Relaxed structures: AlAs0.9375P0.0625/AlP on AlAs0.1875P0.8125(001)

Each layer is strained to the substrate's lattice, and an alloy is one quasirandom cell.

Bulk AlAs0.9375P0.0625, strained in its (001) plane (AlAs0.9375P0.0625), relaxed in r2SCAN+rVV10:
{"group": "P-4m2", "cell": {"a": 7.78, "c": 11.593}, "sites": [["Al", "4j", 0, 0.2447, 0.6218], ["Al", "4j", 0, 0.25, 0.1252], ["Al", "4k", 0.2492, 0.5, 0.8741], ["Al", "4k", 0.2497, 0.5, 0.3749], ["As", "1a", 0, 0, 0], ["As", "1b", 0.5, 0.5, 0], ["As", "1c", 0.5, 0.5, 0.5], ["As", "2g", 0, 0.5, 0], ["As", "2g", 0, 0.5, 0.5002], ["As", "8l", 0.2487, 0.2492, 0.7489], ["P", "1d", 0, 0, 0.5]]}

A superlattice of the two layers (48 Al, 23 As and 25 P atoms), relaxed in r2SCAN:
96
Lattice="7.7796 0 0 0 7.7796 0 0 0 33.6723" pbc="T T T"
Al 0 0.001 0.693
Al 3.89 0 0.693
Al 0 3.889 0.693
Al 3.89 3.89 0.693
As 1.944 0.002 2.147
As 5.836 0.002 2.147
As 1.944 3.888 2.147
As 5.836 3.888 2.147
Al 1.941 1.945 3.604
Al 5.839 1.945 3.604
Al 1.944 5.835 3.596
Al 5.836 5.835 3.596
As 3.89 5.835 5.047
As 0 1.945 5.07
As 3.89 1.945 5.052
As 0 5.835 5.051
Al 0 3.9 6.517
Al 3.89 3.891 6.502
Al 0 7.769 6.517
Al 3.89 7.778 6.502
As 1.952 3.901 7.964
As 5.827 3.901 7.964
As 1.952 7.769 7.964
As 5.827 7.769 7.964
Al 1.947 1.945 9.398
Al 5.833 1.945 9.398
Al 1.987 5.835 9.437
Al 5.793 5.835 9.437
As 0 1.945 10.848
As 3.89 1.945 10.849
As 0 5.835 10.846
P 3.89 5.835 10.847
Al 0 3.892 12.298
Al 3.89 3.932 12.258
Al 3.89 7.737 12.258
Al 0 7.778 12.298
As 1.956 3.898 13.732
As 5.824 3.898 13.732
As 1.956 7.772 13.732
As 5.824 7.772 13.732
Al 1.956 1.945 15.178
Al 5.824 1.945 15.178
Al 1.946 5.835 15.194
Al 5.834 5.835 15.194
As 0 1.945 16.622
As 3.89 1.945 16.643
As 0 5.835 16.642
As 3.89 5.835 16.646
Al 0 0.005 18.088
Al 3.89 0.001 18.096
Al 0 3.885 18.088
Al 3.89 3.889 18.096
P 1.943 0.002 19.449
P 5.837 0.002 19.449
P 1.943 3.888 19.449
P 5.837 3.888 19.449
Al 1.944 1.945 20.808
Al 5.835 1.945 20.808
Al 1.943 5.835 20.804
Al 5.836 5.835 20.804
P 0 1.945 22.163
P 3.89 1.945 22.162
P 0 5.835 22.162
P 3.89 5.835 22.159
Al 0 0 23.518
Al 3.89 -0.001 23.516
Al 0 3.89 23.518
Al 3.89 3.89 23.516
P 1.945 0 24.873
P 5.834 0 24.873
P 1.945 3.89 24.873
P 5.834 3.89 24.873
Al 1.945 1.945 26.228
Al 5.834 1.945 26.228
Al 1.945 5.835 26.228
Al 5.835 5.835 26.228
P 0 1.945 27.583
P 3.89 1.945 27.584
P 0 5.835 27.584
P 3.89 5.835 27.584
Al 0 0 28.94
Al 3.89 0 28.94
Al 0 3.889 28.94
Al 3.89 3.89 28.94
P 1.945 0 30.296
P 5.835 0 30.296
P 1.945 3.89 30.296
P 5.835 3.89 30.296
Al 1.946 1.945 31.652
Al 5.834 1.945 31.652
Al 1.943 5.835 31.651
Al 5.837 5.835 31.651
P 0 1.945 33.008
P 3.89 1.945 33.009
P 0 5.835 33.01
P 3.89 5.835 33.009
